Relaxed surfaces of SrNi4Sn2 (I4/mcm)

Miller indices refer to the conventional cell with roughly a = 7.8 Å, c = 7.7 Å. A slab's termination, or an adsorbate's site, needn't be the most stable one. Unless it was free, the lattice is the bulk crystal's, which may come from another functional.

A (100) slab (24 Ni, 12 Sn and 6 Sr atoms), relaxed in r2SCAN+rVV10:
42
Lattice="7.6981 0 0 0 7.8005 0 0 0 27.1007" pbc="T T F"
Sr 5.774 0 7.803
Sn 3.83 2.74 8.893
Sn 0.019 5.06 8.893
Ni 1.262 2.845 8.989
Ni 6.394 2.822 8.984
Ni 2.587 4.956 8.989
Ni 5.153 4.978 8.984
Sn 0.019 1.164 10.361
Sn 3.83 6.637 10.361
Ni 2.595 1.107 10.486
Ni 5.112 1.107 10.503
Ni 1.255 6.694 10.486
Ni 6.435 6.694 10.503
Sr 1.925 3.9 11.635
Sr 5.774 3.9 11.655
Ni 1.24 1.054 12.657
Ni 6.45 1.059 12.664
Ni 2.609 6.747 12.657
Ni 5.097 6.741 12.664
Sn 3.839 1.254 12.821
Sn 0.01 6.546 12.821
Sn 0.01 2.646 14.28
Sn 3.839 5.154 14.28
Ni 2.609 2.847 14.444
Ni 5.097 2.841 14.437
Ni 1.24 4.954 14.444
Ni 6.45 4.96 14.437
Sr 5.774 0 15.446
Sr 1.925 0 15.466
Ni 1.255 2.794 16.615
Ni 6.435 2.793 16.597
Ni 2.595 5.007 16.615
Ni 5.112 5.007 16.597
Sn 3.83 2.737 16.739
Sn 0.019 5.064 16.739
Ni 2.587 1.055 18.111
Ni 5.153 1.078 18.117
Ni 1.262 6.745 18.111
Ni 6.394 6.723 18.117
Sn 0.019 1.16 18.208
Sn 3.83 6.641 18.208
Sr 5.774 3.9 19.297

A (100) slab (24 Ni, 12 Sn and 6 Sr atoms), relaxed in r2SCAN+rVV10 with the first 14 atoms held:
42
Lattice="7.6981 0 0 0 7.8005 0 0 0 26.0508" pbc="T T F"
Sr 1.925 3.9 11.6
Sr 5.774 3.9 11.6
Ni 1.244 1.05 12.65
Ni 6.454 1.05 12.65
Ni 2.605 6.751 12.65
Ni 5.093 6.751 12.65
Sn 3.849 1.255 12.855
Sn 0 6.546 12.855
Sn 0 2.645 14.246
Sn 3.849 5.155 14.246
Ni 2.605 2.85 14.451
Ni 5.093 2.85 14.451
Ni 1.244 4.95 14.451
Ni 6.454 4.95 14.451
Sr 1.925 0 7.786
Sr 5.774 0 7.786
Sn 3.849 2.705 8.768
Sn 0 5.095 8.768
Ni 1.272 2.832 8.923
Ni 6.426 2.832 8.923
Ni 2.577 4.969 8.923
Ni 5.121 4.969 8.923
Sn 0 1.192 10.367
Sn 3.849 6.609 10.367
Ni 2.604 1.103 10.517
Ni 5.094 1.103 10.517
Ni 1.245 6.697 10.517
Ni 6.453 6.697 10.517
Sr 1.925 0 15.441
Sr 5.774 0 15.441
Ni 1.27 2.795 16.577
Ni 6.428 2.795 16.577
Ni 2.579 5.005 16.577
Ni 5.119 5.005 16.577
Sn 3.849 2.79 16.8
Sn 0 5.01 16.8
Ni 2.571 1.039 18.043
Ni 5.128 1.039 18.043
Ni 1.278 6.762 18.043
Ni 6.42 6.762 18.043
Sn 0 1.188 18.137
Sn 3.849 6.612 18.137

A (110) slab (16 Ni, 8 Sn and 4 Sr atoms), relaxed in r2SCAN+rVV10:
28
Lattice="6.726 0 0 -2.3206 6.313 0 0 0 26.4316" pbc="T T F"
Sr 1.101 1.578 7.813
Sn -0.059 4.735 8.764
Ni 3.731 0.589 9.144
Ni 5.197 2.567 9.144
Sn 5.929 0.524 10.44
Sn 3 2.633 10.44
Ni 1.736 0.312 10.485
Ni 0.466 2.844 10.485
Ni 4.713 4.568 10.476
Ni 1.895 4.901 10.476
Ni 3.754 0.556 11.943
Ni 5.174 2.6 11.943
Sn -0.059 4.735 12.224
Sr 1.101 1.578 13.217
Sr 3.304 4.735 13.214
Sn 4.464 1.578 14.207
Ni -0.769 3.713 14.488
Ni 0.651 5.757 14.488
Ni 3.939 3.469 15.947
Ni 2.669 6.001 15.947
Ni 2.511 1.412 15.956
Ni -0.308 1.745 15.956
Sn 1.406 3.68 15.992
Sn -1.524 5.789 15.992
Ni -0.792 3.746 17.287
Ni 0.674 5.724 17.287
Sn 4.464 1.578 17.668
Sr 3.304 4.735 18.619

A (310) slab (40 Ni, 20 Sn and 10 Sr atoms), relaxed in r2SCAN+rVV10:
70
Lattice="7.6981 0 0 -3.8491 12.3337 0 0 0 26.4056" pbc="T T F"
Sn 0 7.576 7.71
Ni 2.547 7.501 7.894
Ni 5.151 7.501 7.894
Sn 0 11.836 8.058
Sr 1.922 2.466 8.251
Sr 5.777 2.466 8.251
Sn 3.849 5.36 8.416
Sn 3.849 9.557 8.436
Ni -1.269 5.487 8.514
Ni 1.269 5.487 8.514
Ni -2.576 11.737 8.497
Ni 2.576 11.737 8.497
Ni -1.262 9.623 8.639
Ni 1.262 9.623 8.639
Ni 2.613 0.31 10.307
Ni 5.085 0.31 10.307
Sn 0 0.526 10.402
Sn 0 4.465 10.415
Ni 2.613 4.453 10.554
Ni 5.085 4.453 10.554
Sr -1.945 7.406 10.711
Sr 1.945 7.406 10.711
Ni -2.589 10.507 10.675
Ni 2.589 10.507 10.675
Sn 0 10.357 10.873
Sn 3.849 2.29 11.298
Ni 1.282 2.491 11.449
Ni 6.416 2.491 11.449
Ni -1.253 4.958 12.648
Ni 1.253 4.958 12.648
Sn 3.849 9.469 12.692
Sn 3.849 5.284 12.777
Ni -1.233 9.318 12.897
Ni 1.233 9.318 12.897
Sr 1.978 0 13.203
Sr 5.721 0 13.203
Ni 2.616 3.016 13.508
Ni 5.082 3.016 13.508
Sn 0 7.049 13.629
Sn 0 2.865 13.714
Ni 2.596 7.375 13.758
Ni 5.102 7.375 13.758
Ni -2.567 9.843 14.957
Ni 2.567 9.843 14.957
Sn 0 10.044 15.108
Sn 3.849 1.977 15.533
Ni 1.26 1.826 15.731
Ni 6.438 1.826 15.731
Sr 1.905 4.928 15.694
Sr 5.794 4.928 15.694
Ni -1.236 7.881 15.852
Ni 1.236 7.881 15.852
Sn 3.849 7.869 15.99
Sn 3.849 11.807 16.003
Ni -1.236 12.024 16.098
Ni 1.236 12.024 16.098
Ni 2.587 2.711 17.766
Ni 5.111 2.711 17.766
Ni 1.273 0.597 17.909
Ni 6.425 0.597 17.909
Ni 2.58 6.847 17.892
Ni 5.118 6.847 17.892
Sn 0 2.777 17.969
Sn 0 6.974 17.99
Sr -1.927 9.867 18.154
Sr 1.927 9.867 18.154
Sn 3.849 0.498 18.348
Ni -1.302 4.833 18.511
Ni 1.302 4.833 18.511
Sn 3.849 4.758 18.695

A (101) slab (16 Ni, 8 Sn and 4 Sr atoms), relaxed in r2SCAN+rVV10:
28
Lattice="6.726 0 0 -2.2027 6.3551 0 0 0 26.0626" pbc="T T F"
Ni 5.435 0.401 8.052
Sn 3.14 1.334 8.406
Sr 1.064 4.209 8.461
Ni 0.701 1.202 8.856
Ni 5.27 2.5 9.287
Sn 4.502 4.965 9.335
Ni 4.619 0.13 10.221
Ni -0.192 6.322 10.422
Sn -0.048 1.609 11.226
Ni -0.734 4.088 11.326
Sr 3.271 2.515 11.619
Ni 3.985 5.508 11.859
Sn 1.412 5.312 12.211
Ni 1.467 0.263 12.844
Ni 0.618 3.041 13.219
Sn 5.196 4.346 13.852
Ni 2.623 4.15 14.204
Sr 5.54 0.788 14.444
Ni 0.617 5.571 14.736
Sn 2.133 1.694 14.837
Ni 0.074 3.336 15.641
Ni 4.192 3.173 15.842
Sn 2.106 4.694 16.727
Ni 3.541 0.804 16.776
Ni 1.384 2.101 17.207
Sr -1.182 5.449 17.601
Sn 5.67 1.969 17.657
Ni 3.376 2.903 18.01
